Relaxed surfaces of Cu2O (Pn-3m)

Miller indices refer to the conventional cell with roughly a = 4.3 Å. A slab's termination, or an adsorbate's site, needn't be the most stable one. Unless it was free, the lattice is the bulk crystal's, which may come from another functional.

A (211) slab (48 Cu and 24 O atoms), relaxed in r2SCAN with the first 24 atoms held:
72
Lattice="9.4936 0 0 1.8987 9.3018 0 0 0 23.6731" pbc="T T F"
Cu 0 0 10.537
O 1.424 1.163 10.537
Cu 7.595 2.325 10.537
O 4.272 3.488 10.537
Cu 5.696 4.651 10.537
O 7.12 5.814 10.537
Cu 3.797 6.976 10.537
O 9.968 8.139 10.537
Cu 2.848 0.388 11.403
Cu 0.949 2.713 11.403
Cu 8.544 5.038 11.403
Cu 6.646 7.364 11.403
Cu 5.696 0.775 12.27
O 7.12 1.938 12.27
Cu 3.797 3.101 12.27
O 9.968 4.263 12.27
Cu 1.899 5.426 12.27
O 3.323 6.589 12.27
Cu 9.494 7.752 12.27
O 6.171 8.914 12.27
Cu 8.544 1.163 13.137
Cu 6.646 3.488 13.137
Cu 4.747 5.814 13.137
Cu 2.848 8.139 13.137
O 10.95 9.143 7.005
O 5.52 4.375 7.124
O 8.155 6.899 7.157
Cu 9.386 8.249 7.191
Cu 4.278 3.077 7.343
O 2.93 1.958 7.352
Cu 9.61 5.88 7.64
Cu 6.122 1.223 7.683
Cu 8.592 1.271 7.958
Cu 6.858 3.58 8.007
Cu 2.681 8.263 8.005
Cu 4.863 5.768 8.059
O 1.567 5.137 8.6
O 4.097 7.315 8.741
Cu 7.476 6.435 8.795
Cu 2.161 1.638 8.89
O 8.274 2.806 8.901
Cu 9.822 3.798 8.916
Cu 5.523 8.459 8.888
O 5.077 0.249 8.963
Cu 2.932 4.236 9.467
Cu 10.654 6.587 9.742
Cu 8.456 8.811 9.737
Cu 4.625 1.85 9.752
O 0.609 0.504 13.764
O 6.295 5.147 13.779
Cu 2.075 1.621 14.031
Cu 7.75 6.285 14.022
O 3.511 2.809 14.077
Cu 9.651 3.851 14.067
O 9.18 7.482 14.073
Cu 5.829 8.49 14.058
Cu 4.989 2.072 14.924
Cu 3.035 4.428 14.851
Cu 10.639 6.715 14.921
Cu 8.769 9.105 14.871
Cu 6.115 4.359 15.566
Cu 2.236 9.029 15.553
Cu 7.777 2.402 15.725
Cu 3.932 7.036 15.696
O 6.358 1.276 15.795
O 9.307 3.454 15.849
O 2.517 5.903 15.77
O 5.473 8.074 15.833
Cu 8.332 5.044 16.14
Cu 2.573 0.338 16.154
Cu 0.957 2.005 16.206
Cu 6.651 6.657 16.209
